Relaxed point defects in SrGa2O4 (Pnma)

Each is one defect in a periodic cell, named by the atoms that it adds and removes. Nearby atoms may have rearranged, and its site needn't be the most stable one. Unless it was free, the lattice is the bulk crystal's, which may come from another functional.

O in place of one Sr atom (Ga32O65Sr15, charge -1, atomic moments summing to 0.9 μB), loosely relaxed in r2SCAN:
112
Lattice="-9.3936 -6.0507 0 9.3936 -6.0507 0 0 -6.0507 10.8253" pbc="T T T"
O 0.971 -9.823 0.092
O 0.971 -0.764 0.094
O 1.066 -6.843 0.189
O 1.066 -3.744 0.189
O 4.05 -9.822 0.76
O -5.344 -6.816 0.761
O 3.999 -6.84 0.81
O 3.999 -3.748 0.809
Ga -0.83 -9.755 0.934
Ga 8.566 -6.884 0.938
Ga -0.741 -6.807 1.114
Ga -0.741 -3.783 1.113
Ga -4.084 -8.302 1.157
Ga 5.31 -8.337 1.158
Ga -4.248 -5.294 1.223
Ga 5.305 -5.295 1.178
O -2.77 -9.841 1.599
O -2.767 -6.822 1.632
O 6.624 -6.795 1.6
O -2.767 -3.766 1.633
Sr 2.257 -8.647 1.721
Sr -7.135 -7.992 1.721
Sr 2.291 -5.293 1.668
O -0.452 -11.341 2.154
O -0.25 -8.371 2.294
O -0.217 -5.294 2.332
O -0.248 -2.217 2.295
O 0.902 -11.339 2.493
O -4.898 -8.315 3.083
O 4.497 -8.328 3.082
O -4.879 -5.295 3.111
O 4.496 -5.296 3.069
Sr -2.376 -8.337 3.702
Sr 7.021 -8.299 3.7
Sr -2.39 -5.297 3.687
Sr -2.373 -11.346 3.777
O 1.924 -6.815 3.778
O 1.924 -3.776 3.78
O 2.011 -12.941 4.028
O 2.01 -9.751 4.027
Ga 0.643 -5.295 4.21
Ga -5.437 -9.826 4.266
Ga 4.005 -9.839 4.286
Ga -8.747 -8.334 4.268
Ga 0.643 -8.306 4.266
Ga -5.39 -6.803 4.288
Ga 3.958 -6.817 4.263
Ga 0.876 -11.348 4.43
O -0.6 -12.819 4.618
O -0.6 -9.874 4.617
O -0.667 -6.825 4.608
O -0.666 -3.766 4.607
O -3.598 -9.84 5.222
O 5.8 -9.824 5.22
O -3.595 -6.814 5.222
O 5.796 -6.799 5.22
O -5.742 -11.347 5.563
O 3.677 -11.344 5.611
O -5.71 -8.348 5.605
O 3.684 -8.293 5.603
O 0.707 -14.375 6.224
O 0.707 -8.313 6.223
O 0.716 -5.294 6.165
O 0.748 -11.344 6.308
Ga -3.941 -11.344 6.514
Ga 5.47 -11.343 6.511
Ga -3.922 -8.327 6.516
Ga 5.474 -8.308 6.513
Ga -0.589 -12.864 6.6
Ga -0.589 -9.826 6.6
Ga 8.811 -9.837 6.579
Ga -0.582 -6.801 6.579
O -1.895 -14.357 7.011
O -1.877 -11.344 7.017
O -1.894 -8.331 7.013
O -1.892 -5.293 6.992
Sr 2.467 -12.872 7.108
Sr -6.958 -9.848 7.092
Sr 2.467 -9.817 7.109
Sr 2.436 -6.792 7.091
O 4.951 -12.854 7.729
O -4.441 -12.849 7.726
O -4.441 -9.839 7.727
O 4.952 -9.832 7.728
O 0.231 -15.883 8.441
O 0.232 -6.806 8.442
O 0.246 -12.857 8.491
O 0.245 -9.833 8.491
Sr -2.299 -12.838 9.128
Sr -2.298 -9.852 9.129
Sr 7.09 -9.832 9.062
Sr -2.304 -6.806 9.063
O 2.8 -14.381 9.185
O -6.599 -11.347 9.154
O 2.787 -11.346 9.218
O 2.8 -8.312 9.185
Ga 0.762 -14.362 9.676
Ga 4.077 -12.87 9.684
Ga -5.308 -12.838 9.655
Ga -8.604 -11.345 9.728
Ga 0.763 -11.345 9.721
Ga -5.307 -9.854 9.653
Ga 4.08 -9.82 9.683
Ga 0.761 -8.326 9.678
O -3.997 -14.385 10.007
O -4.008 -11.345 10.024
O 5.368 -11.346 10.04
O -3.999 -8.307 10.007
O -1.114 -14.329 10.579
O -1.042 -11.346 10.642
O 8.26 -11.346 10.552
O -1.113 -8.36 10.581

O in place of one Sr atom (Ga32O65Sr15, charge -3, atomic moments summing to 0.8 μB), loosely relaxed in r2SCAN:
112
Lattice="-9.3936 -6.0507 0 9.3936 -6.0507 0 0 -6.0507 10.8253" pbc="T T T"
O 0.993 -9.816 0.067
O 0.991 -0.778 0.069
O 1.068 -6.837 0.179
O 1.066 -3.753 0.18
O 4.083 -9.815 0.732
O -5.309 -6.822 0.734
O 3.974 -6.835 0.778
O 3.975 -3.75 0.778
Ga -0.753 -9.854 1.071
Ga -4.098 -8.324 1.145
Ga 5.295 -8.316 1.143
Ga -0.732 -6.825 1.111
Ga 8.637 -6.786 1.071
Ga -0.734 -3.766 1.116
Ga -4.228 -5.293 1.213
Ga 5.28 -5.293 1.166
O -2.829 -9.823 1.597
O -2.778 -6.812 1.633
O 6.563 -6.814 1.598
O -2.778 -3.773 1.634
Sr 2.278 -5.294 1.676
Sr 2.256 -8.818 1.782
Sr -7.138 -7.822 1.785
O 1.836 -11.346 2.246
O -0.461 -11.345 2.281
O -0.233 -8.34 2.32
O -0.228 -5.296 2.331
O -0.234 -2.247 2.321
O -4.926 -8.306 3.096
O 4.468 -8.328 3.094
O -4.882 -5.291 3.129
O 4.462 -5.293 3.075
Sr -2.371 -11.345 3.734
Sr -2.404 -8.328 3.688
Sr 6.989 -8.311 3.688
Sr -2.406 -5.294 3.687
O 1.913 -6.798 3.807
O 1.913 -3.79 3.807
Ga 0.867 -11.345 3.976
O 1.98 -13.003 4.168
O 1.98 -9.687 4.166
Ga 0.631 -5.293 4.228
Ga -5.449 -9.825 4.279
Ga 3.974 -9.829 4.314
Ga -8.771 -8.344 4.283
Ga 0.623 -8.295 4.281
Ga -5.42 -6.8 4.314
Ga 3.946 -6.811 4.279
O -0.673 -12.894 4.587
O -0.671 -9.799 4.585
O -0.689 -6.802 4.625
O -0.69 -3.789 4.625
O -3.607 -9.842 5.218
O 5.795 -9.824 5.23
O -3.598 -6.815 5.231
O 5.787 -6.796 5.218
O -5.747 -11.344 5.586
O 3.696 -11.341 5.623
O -5.695 -8.361 5.635
O 3.699 -8.274 5.636
O 0.666 -14.403 6.245
O 0.683 -11.344 6.159
O 0.667 -8.286 6.243
O 0.699 -5.294 6.186
Ga -0.593 -12.833 6.528
Ga -3.934 -11.344 6.508
Ga 5.469 -11.344 6.529
Ga -0.592 -9.857 6.526
Ga -3.922 -8.328 6.529
Ga 5.474 -8.31 6.527
Ga 8.784 -9.836 6.602
Ga -0.61 -6.806 6.602
O -1.914 -14.36 7.033
Sr 2.402 -12.861 7.025
O -1.9 -11.344 7.014
Sr 2.402 -9.827 7.026
O -1.915 -8.331 7.032
O -1.91 -5.295 7.029
Sr -6.976 -9.837 7.099
Sr 2.418 -6.802 7.1
O 4.943 -12.853 7.733
O -4.435 -12.844 7.734
O -4.435 -9.846 7.733
O 4.943 -9.835 7.733
O 0.215 -15.896 8.455
O 0.243 -12.853 8.485
O 0.242 -9.84 8.484
O 0.214 -6.799 8.454
O 2.801 -14.378 9.144
Sr -2.27 -12.851 9.13
O -6.583 -11.347 9.139
Sr -2.271 -9.841 9.13
Sr 7.102 -9.836 9.128
O 2.799 -8.314 9.146
Sr -2.292 -6.805 9.129
O 2.778 -11.345 9.171
Ga 4.056 -12.87 9.645
Ga -5.293 -12.844 9.636
Ga -5.292 -9.847 9.633
Ga 4.058 -9.819 9.646
Ga 0.753 -14.367 9.695
Ga -8.602 -11.349 9.744
Ga 0.765 -11.346 9.717
Ga 0.748 -8.327 9.696
O -3.997 -14.389 9.989
O -3.986 -11.346 10.014
O 5.358 -11.346 10.026
O -3.997 -8.303 9.987
O -1.104 -14.36 10.634
O -1.045 -11.345 10.644
O 8.282 -11.346 10.591
O -1.106 -8.334 10.637

O in place of one Sr atom (Ga32O65Sr15, charge +1, atomic moments summing to 0.9 μB), loosely relaxed in r2SCAN:
112
Lattice="-9.3936 -6.0507 0 9.3936 -6.0507 0 0 -6.0507 10.8253" pbc="T T T"
O 1.054 -0.776 0.088
O 1.1 -6.811 0.183
O 1.089 -3.743 0.188
O 1.354 -10.128 0.311
O 3.573 -10.132 0.703
O -5.31 -6.852 0.744
O 3.981 -6.807 0.819
O 3.999 -3.75 0.788
O 2.366 -10.77 1.02
Ga -0.711 -6.812 1.135
Ga 8.695 -6.784 1.132
Ga -0.683 -3.765 1.11
Ga -0.871 -9.875 1.22
Ga -4.093 -8.337 1.157
Ga 5.396 -8.191 1.237
Ga -4.127 -5.406 1.243
Ga 5.276 -5.261 1.201
O -2.8 -9.83 1.645
O -2.731 -6.846 1.598
O 6.629 -6.759 1.626
O -2.949 -3.782 1.605
Sr -7.109 -8.004 1.729
Sr 2.286 -5.204 1.711
Sr 2.251 -8.329 1.817
O -0.227 -8.345 2.332
O -0.23 -5.28 2.332
O -0.243 -2.26 2.329
O -0.274 -11.346 2.358
O 4.459 -8.339 3.024
O -4.918 -8.308 3.087
O -4.883 -5.31 3.076
O 4.475 -5.287 3.082
Sr -2.429 -8.308 3.741
Sr 6.993 -8.327 3.735
Sr -2.41 -5.294 3.711
Sr -2.392 -11.352 3.766
O 1.906 -6.792 3.814
O 1.911 -3.765 3.826
O 1.915 -12.877 3.913
O 1.921 -9.789 3.883
Ga 0.707 -11.336 4.13
Ga 3.936 -9.865 4.261
Ga -5.443 -9.811 4.295
Ga -8.766 -8.312 4.266
Ga 0.603 -8.327 4.288
Ga -5.463 -6.791 4.275
Ga 3.949 -6.799 4.3
Ga 0.622 -5.288 4.255
O -0.692 -12.885 4.613
O -0.698 -9.81 4.615
O -0.685 -6.801 4.626
O -0.689 -3.785 4.609
O -3.628 -9.833 5.249
O 5.775 -9.835 5.238
O 5.766 -6.82 5.236
O -3.616 -6.795 5.265
O -5.75 -11.348 5.585
O 3.65 -11.346 5.58
O -5.741 -8.314 5.598
O 3.654 -8.321 5.564
O 0.655 -14.389 6.248
O 0.67 -11.34 6.172
O 0.669 -8.317 6.233
O 0.661 -5.281 6.23
Ga -3.94 -11.353 6.523
Ga 5.446 -11.348 6.534
Ga -3.942 -8.309 6.528
Ga 5.448 -8.337 6.531
Ga -0.626 -12.837 6.552
Ga -0.622 -9.85 6.569
Ga 8.739 -9.832 6.55
Ga -0.645 -6.816 6.597
O -1.924 -11.353 7.047
Sr -7.002 -9.83 7.042
O -1.904 -14.384 7.062
Sr 2.411 -12.847 7.052
Sr 2.409 -9.838 7.065
O -1.928 -8.325 7.06
Sr 2.414 -6.819 7.066
O -1.903 -5.291 7.071
O 4.926 -9.851 7.744
O -4.467 -9.834 7.743
O -4.446 -12.853 7.76
O 4.921 -12.883 7.79
O 0.22 -12.807 8.478
O 0.24 -9.836 8.5
O 0.196 -6.845 8.464
O 0.331 -15.889 8.619
O -6.61 -11.374 9.108
Sr 7.136 -9.854 9.138
O 2.747 -14.375 9.19
Sr -2.278 -12.867 9.167
O 2.778 -11.351 9.202
Sr -2.28 -9.838 9.166
O 2.802 -8.331 9.164
Sr -2.315 -6.832 9.177
Ga -5.325 -9.88 9.496
Ga 0.779 -14.253 9.601
Ga -5.314 -12.883 9.631
Ga -8.628 -11.451 9.635
Ga 4.09 -9.834 9.638
Ga 4.031 -12.858 9.678
Ga 0.776 -11.316 9.715
Ga 0.78 -8.352 9.686
O -3.962 -14.404 10.007
O 5.377 -11.361 10.063
O -4.055 -11.293 10.078
O -4.138 -8.432 10.15
O -1.014 -17.366 10.667
O -0.899 -14.477 10.664
O -1.039 -11.348 10.658
O -1.097 -8.323 10.672

O in place of one Ga atom (Ga31O65Sr16, charge +1, atomic moments summing to 1.8 μB), loosely relaxed in r2SCAN:
112
Lattice="-9.3936 -6.0507 0 9.3936 -6.0507 0 0 -6.0507 10.8253" pbc="T T T"
O 1.051 -6.806 0.136
O 1.059 -3.789 0.147
O 1.036 -9.833 0.195
O -8.348 -6.807 0.197
O 3.958 -9.849 0.81
O -5.429 -6.797 0.826
O 4.007 -6.792 0.766
O 4.016 -3.798 0.779
Ga -0.796 -9.724 1.065
Ga 8.593 -6.933 1.067
Ga -0.765 -6.786 1.115
Ga -0.748 -3.811 1.111
Ga -4.091 -8.318 1.187
Ga 5.295 -8.334 1.167
Ga -4.165 -5.299 1.211
Ga 5.324 -5.3 1.153
O -2.77 -9.817 1.593
Sr 2.303 -8.307 1.615
O -2.784 -6.816 1.63
O 6.602 -6.842 1.576
O -2.798 -3.799 1.589
Sr -7.096 -8.342 1.666
Sr 2.297 -5.283 1.675
Sr 2.114 -11.34 1.995
O -0.435 -11.361 2.088
O -0.225 -5.301 2.325
O -0.245 -2.292 2.31
O -0.227 -8.318 2.352
O -4.855 -8.364 3.07
O 4.507 -8.288 3.067
O -4.932 -5.289 3.091
O 4.516 -5.3 3.063
Sr -2.37 -11.421 3.704
Sr 6.976 -8.378 3.693
Sr -2.391 -8.336 3.71
Sr -2.409 -5.316 3.721
O 2.059 -9.541 3.751
O -7.337 -7.022 3.757
O 1.957 -6.712 3.782
O 1.932 -3.801 3.786
Ga -8.727 -8.257 4.249
Ga 0.777 -8.181 4.225
Ga 0.644 -5.233 4.227
Ga -5.423 -9.849 4.271
Ga 3.965 -9.797 4.287
Ga -5.457 -6.85 4.265
Ga 3.993 -6.792 4.286
O -0.655 -6.834 4.613
O -0.671 -3.793 4.622
O -0.777 -13.001 4.69
O 0.396 -10.999 4.715
O -0.598 -9.982 4.704
O -3.546 -9.852 5.231
O 5.76 -9.84 5.237
O -3.629 -6.823 5.224
O 5.804 -6.813 5.242
O -5.721 -11.339 5.58
O 3.615 -11.336 5.579
O -5.721 -8.368 5.601
O 3.663 -8.281 5.607
O 0.635 -11.247 6.084
O 0.695 -14.386 6.238
O 0.677 -8.343 6.195
O 0.708 -5.303 6.204
Ga 5.428 -11.356 6.505
Ga -3.933 -11.345 6.525
Ga -3.959 -8.34 6.517
Ga 5.449 -8.312 6.531
Ga -0.711 -12.964 6.607
Ga 8.795 -9.856 6.578
Ga -0.594 -6.767 6.58
Ga -0.672 -9.727 6.789
Sr 2.422 -12.863 7.039
O -1.9 -5.303 7.025
O -1.932 -14.408 7.077
O -1.862 -11.332 7.057
Sr -6.964 -9.848 7.098
Sr 2.468 -9.806 7.087
O -1.914 -8.296 7.055
Sr 2.438 -6.788 7.106
O 4.919 -12.865 7.732
O -4.449 -12.848 7.75
O -4.448 -9.844 7.745
O 4.93 -9.833 7.745
O 0.235 -12.813 8.409
O 0.224 -15.896 8.509
O 0.252 -9.84 8.472
O 0.235 -6.802 8.499
Sr 7.091 -9.831 9.113
Sr -2.307 -6.815 9.11
O 2.765 -14.373 9.183
Sr -2.318 -12.844 9.154
O -6.619 -11.347 9.193
O 2.779 -11.344 9.163
Sr -2.354 -9.857 9.209
O 2.781 -8.314 9.198
Ga 4.069 -12.851 9.629
Ga 0.761 -14.369 9.671
Ga -5.333 -12.854 9.69
Ga 0.759 -11.351 9.703
Ga -8.577 -11.346 9.749
Ga -5.351 -9.845 9.681
Ga 4.085 -9.834 9.65
Ga 0.775 -8.308 9.709
O -4.022 -14.362 10.044
O 5.393 -11.347 10.009
O -4.04 -8.329 10.028
O -4.048 -11.354 10.059
O -1.069 -14.339 10.612
O -1.063 -11.351 10.633
O -1.07 -8.349 10.597
O 8.324 -11.348 10.665

O in place of one Ga atom (Ga31O65Sr16, charge -1), loosely relaxed in r2SCAN:
112
Lattice="-9.3936 -6.0507 0 9.3936 -6.0507 0 0 -6.0507 10.8253" pbc="T T T"
O 1.044 -3.79 0.136
O 1.06 -9.841 0.172
O -8.341 -6.801 0.155
O 1.056 -6.801 0.157
O 3.967 -9.837 0.819
O -5.424 -6.796 0.808
O 3.996 -6.798 0.773
O 4 -3.808 0.759
Ga -0.784 -9.843 1.07
Ga -0.749 -6.808 1.115
Ga 8.616 -6.782 1.06
Ga -0.759 -3.772 1.117
Ga -4.09 -8.328 1.17
Ga 5.299 -8.32 1.178
Ga -4.177 -5.291 1.215
Ga 5.327 -5.299 1.17
O -2.802 -9.822 1.568
Sr -7.093 -8.335 1.589
O -2.802 -6.788 1.581
O 6.594 -6.816 1.579
O -2.792 -3.768 1.628
Sr 2.285 -8.32 1.679
Sr 2.29 -5.301 1.686
Sr 2.041 -11.356 2.069
O -0.403 -11.348 2.183
O -0.246 -8.316 2.302
O -0.236 -5.286 2.316
O -0.234 -2.255 2.333
O -4.856 -8.374 3.056
O 4.54 -8.28 3.077
O -4.921 -5.297 3.098
O 4.515 -5.299 3.069
Sr -2.244 -11.256 3.736
Sr -2.42 -8.257 3.682
Sr 7.016 -8.272 3.692
O -7.268 -7.158 3.657
Sr -2.403 -5.254 3.718
O 2.065 -9.601 3.778
O 1.934 -6.781 3.779
O 1.956 -3.881 3.784
Ga -8.61 -8.393 4.21
Ga 0.625 -8.399 4.248
Ga 0.645 -5.335 4.226
Ga -5.395 -9.853 4.277
Ga 3.942 -9.792 4.27
Ga -5.444 -6.857 4.256
Ga 3.976 -6.789 4.274
O -0.678 -6.759 4.62
O -0.652 -3.735 4.611
O -0.826 -9.595 4.712
O -0.562 -12.755 4.764
O 0.544 -11.76 4.835
O -3.603 -9.829 5.245
O 5.769 -9.808 5.219
O -3.638 -6.796 5.228
O 5.849 -6.787 5.236
O -5.716 -11.353 5.589
O 3.614 -11.346 5.576
O -5.729 -8.352 5.602
O 3.685 -8.271 5.607
O 0.702 -14.357 6.205
O 0.565 -11.369 6.23
O 0.708 -8.279 6.236
O 0.715 -5.272 6.198
Ga -3.923 -11.343 6.529
Ga 5.428 -11.34 6.497
Ga -3.942 -8.324 6.525
Ga 5.447 -8.299 6.521
Ga 8.809 -9.854 6.569
Ga -0.714 -9.729 6.561
Ga -0.597 -6.784 6.571
Ga -0.677 -12.948 6.774
Sr 2.409 -9.814 7.04
O -1.901 -5.277 7.014
O -1.914 -14.388 7.057
Sr 2.44 -12.868 7.07
O -1.911 -11.36 7.084
Sr -6.949 -9.838 7.1
O -1.939 -8.273 7.093
Sr 2.431 -6.788 7.091
O 4.916 -12.852 7.733
O 4.92 -9.83 7.721
O -4.447 -12.852 7.754
O -4.453 -9.834 7.756
O 0.225 -9.86 8.437
O 0.248 -15.869 8.469
O 0.228 -12.86 8.497
O 0.237 -6.805 8.471
Sr 7.093 -9.827 9.106
Sr -2.305 -6.805 9.112
O 2.78 -14.367 9.188
Sr -2.351 -12.847 9.227
O -6.61 -11.344 9.173
O 2.77 -11.346 9.156
Sr -2.313 -9.833 9.158
O 2.774 -8.326 9.181
Ga 4.073 -12.853 9.644
Ga 4.07 -9.843 9.626
Ga 0.757 -14.389 9.715
Ga -5.355 -12.846 9.68
Ga -8.631 -11.343 9.717
Ga 0.743 -11.34 9.704
Ga -5.342 -9.838 9.685
Ga 0.738 -8.312 9.673
O -4.043 -14.372 10.032
O 5.373 -11.348 10.009
O -4.031 -8.326 10.04
O -4.045 -11.336 10.064
O 8.312 -11.337 10.517
O -1.068 -14.37 10.616
O -1.069 -11.34 10.638
O -1.07 -8.321 10.625

O in place of one Ga atom (Ga31O65Sr16, charge -3), loosely relaxed in r2SCAN:
112
Lattice="-9.3936 -6.0507 0 9.3936 -6.0507 0 0 -6.0507 10.8253" pbc="T T T"
O 1.047 -9.839 0.161
O -8.346 -6.799 0.161
O 1.04 -6.793 0.161
O 1.04 -3.797 0.163
O 3.955 -9.839 0.803
O -5.437 -6.799 0.802
O 3.988 -6.784 0.758
O 3.989 -3.802 0.758
Ga -0.8 -9.845 1.053
Ga -0.761 -6.811 1.106
Ga 8.594 -6.791 1.054
Ga -0.761 -3.776 1.105
Ga -4.099 -8.327 1.165
Ga 5.293 -8.312 1.163
Ga -4.187 -5.294 1.201
Ga 5.326 -5.295 1.189
O -2.811 -9.825 1.563
Sr -7.11 -8.335 1.625
Sr 2.283 -8.301 1.622
O -2.808 -6.799 1.585
O 6.582 -6.814 1.563
O -2.809 -3.787 1.587
Sr 2.274 -5.294 1.689
Sr 2.007 -11.344 2.107
O -0.413 -11.343 2.153
O -0.246 -8.327 2.289
O -0.253 -5.293 2.302
O -0.247 -2.259 2.29
O -4.857 -8.366 3.044
O 4.537 -8.27 3.045
O -4.908 -5.291 3.069
O 4.5 -5.294 3.062
O 2.13 -9.522 3.674
Sr -2.403 -8.308 3.672
Sr 6.991 -8.323 3.672
O -7.264 -7.114 3.674
Sr -2.389 -5.298 3.706
Sr -2.127 -11.344 3.825
O 1.942 -6.753 3.777
O 1.941 -3.834 3.777
Ga 0.662 -8.422 4.244
Ga -8.733 -8.214 4.245
Ga 0.656 -5.294 4.244
Ga -5.422 -9.848 4.264
Ga 3.963 -9.782 4.258
Ga -5.43 -6.849 4.257
Ga 3.97 -6.79 4.267
O -0.657 -6.78 4.613
O -0.659 -3.809 4.612
O -0.773 -13.06 4.706
O -0.773 -9.627 4.705
O -3.612 -9.84 5.225
O 5.812 -9.798 5.21
O -3.583 -6.837 5.212
O 5.781 -6.796 5.225
O 1.32 -11.342 5.409
O -5.742 -11.344 5.59
O 3.782 -11.342 5.552
O -5.719 -8.345 5.595
O 3.675 -8.292 5.598
O 0.72 -14.399 6.237
O 0.721 -8.288 6.237
O 0.723 -5.293 6.221
Ga -3.942 -11.344 6.517
Ga 5.476 -11.342 6.49
Ga -3.944 -8.331 6.509
Ga 5.454 -8.306 6.509
Ga -0.704 -12.934 6.57
O 0.428 -11.344 6.568
Ga -0.705 -9.755 6.568
Ga 8.812 -9.841 6.56
Ga -0.581 -6.798 6.56
Sr 2.388 -12.825 6.992
Sr 2.388 -9.865 6.996
O -1.904 -5.293 7.013
O -1.932 -14.401 7.082
O -2.017 -11.344 7.077
Sr -6.956 -9.823 7.097
O -1.933 -8.288 7.081
Sr 2.437 -6.811 7.098
O 4.921 -12.857 7.724
O 4.923 -9.829 7.724
O -4.476 -12.862 7.753
O -4.476 -9.827 7.753
O 0.237 -15.889 8.473
O 0.183 -12.902 8.528
O 0.185 -9.79 8.53
O 0.238 -6.803 8.474
Sr 7.087 -9.831 9.101
Sr -2.307 -6.808 9.101
O 2.773 -14.369 9.196
Sr -2.324 -12.852 9.152
O -6.617 -11.345 9.169
O 2.763 -11.346 9.152
Sr -2.323 -9.837 9.152
O 2.774 -8.323 9.196
Ga 4.06 -12.85 9.618
Ga 4.062 -9.841 9.618
Ga 0.73 -14.382 9.69
Ga -5.35 -12.852 9.674
Ga -8.636 -11.345 9.715
Ga 0.716 -11.347 9.677
Ga -5.35 -9.839 9.674
Ga 0.731 -8.31 9.693
O -4.036 -14.366 10.029
O -4.047 -11.345 10.049
O 5.368 -11.346 10.007
O -4.036 -8.324 10.027
O 8.3 -11.345 10.5
O -1.093 -14.375 10.621
O -1.092 -11.345 10.631
O -1.093 -8.314 10.622

O in place of one Ga atom (Ga31O65Sr16, charge -2, atomic moments summing to 0.9 μB), loosely relaxed in r2SCAN:
112
Lattice="-9.3936 -6.0507 0 9.3936 -6.0507 0 0 -6.0507 10.8253" pbc="T T T"
O 1.042 -6.796 0.139
O 1.036 -3.796 0.137
O 1.049 -9.836 0.165
O -8.347 -6.802 0.157
O 3.954 -9.838 0.812
O -5.436 -6.794 0.808
O 3.987 -6.793 0.771
O 3.993 -3.804 0.769
Ga -0.799 -9.845 1.061
Ga -0.764 -6.807 1.11
Ga 8.597 -6.791 1.058
Ga -0.771 -3.772 1.108
Ga -4.098 -8.324 1.177
Ga 5.293 -8.316 1.176
Ga -4.191 -5.292 1.209
Ga 5.332 -5.296 1.205
O -2.804 -9.82 1.572
Sr -7.114 -8.341 1.602
Sr 2.277 -8.303 1.646
O -2.81 -6.794 1.592
O 6.586 -6.817 1.575
O -2.812 -3.785 1.6
Sr 2.274 -5.294 1.685
Sr 2.023 -11.345 2.071
O -0.404 -11.345 2.155
O -0.248 -8.316 2.289
O -0.25 -5.288 2.299
O -0.256 -2.262 2.292
O -4.857 -8.368 3.05
O 4.526 -8.273 3.061
O -4.929 -5.292 3.09
O 4.503 -5.294 3.067
O -7.272 -7.133 3.636
O 2.098 -9.549 3.732
Sr -2.405 -8.294 3.683
Sr 6.996 -8.319 3.687
Sr -2.401 -5.282 3.709
Sr -2.124 -11.327 3.818
O 1.932 -6.754 3.777
O 1.931 -3.836 3.779
Ga 0.653 -8.384 4.247
Ga -8.715 -8.258 4.245
Ga -5.462 -6.857 4.249
Ga 0.645 -5.293 4.233
Ga -5.419 -9.846 4.262
Ga 3.938 -9.779 4.268
Ga 3.976 -6.785 4.271
O -0.668 -6.77 4.616
O -0.664 -3.792 4.615
O -0.724 -13.023 4.742
O -0.757 -9.623 4.703
O 1.102 -11.649 5.148
O -3.602 -9.834 5.229
O 5.764 -9.821 5.219
O -3.638 -6.803 5.216
O 5.804 -6.793 5.231
O -5.73 -11.34 5.582
O 3.634 -11.33 5.584
O -5.729 -8.346 5.598
O 3.678 -8.272 5.611
O 0.725 -14.405 6.249
O 0.729 -8.268 6.241
O 0.721 -5.286 6.212
O 0.611 -11.28 6.411
Ga -3.928 -11.34 6.509
Ga 5.432 -11.343 6.495
Ga -3.948 -8.326 6.51
Ga 5.453 -8.302 6.515
Ga -0.698 -12.966 6.628
Ga 8.814 -9.853 6.568
Ga -0.69 -9.716 6.56
Ga -0.583 -6.78 6.567
O -1.916 -11.348 7.038
O -1.906 -5.29 7.01
O -1.938 -14.409 7.077
Sr 2.415 -12.86 7.067
Sr -6.952 -9.835 7.096
Sr 2.438 -9.788 7.087
O -1.937 -8.275 7.07
Sr 2.438 -6.78 7.097
O 4.915 -12.855 7.73
O -4.455 -9.833 7.746
O 4.923 -9.831 7.734
O -4.455 -12.848 7.751
O 0.242 -15.885 8.477
O 0.193 -12.875 8.477
O 0.209 -9.825 8.466
O 0.239 -6.804 8.472
Sr -2.317 -9.841 9.138
Sr 7.09 -9.832 9.103
Sr -2.308 -6.809 9.1
O 2.777 -14.366 9.188
Sr -2.331 -12.848 9.167
O -6.611 -11.342 9.175
O 2.77 -11.346 9.162
O 2.78 -8.323 9.194
Ga 4.073 -12.85 9.642
Ga 4.08 -9.846 9.644
Ga 0.733 -14.387 9.693
Ga -5.348 -12.845 9.681
Ga -8.637 -11.345 9.721
Ga 0.723 -11.345 9.682
Ga -5.345 -9.839 9.681
Ga 0.725 -8.309 9.681
O -4.036 -14.365 10.037
O 5.374 -11.349 10.021
O -4.034 -8.329 10.034
O -4.044 -11.339 10.053
O 8.301 -11.346 10.505
O -1.086 -14.368 10.613
O -1.085 -11.343 10.625
O -1.088 -8.322 10.606
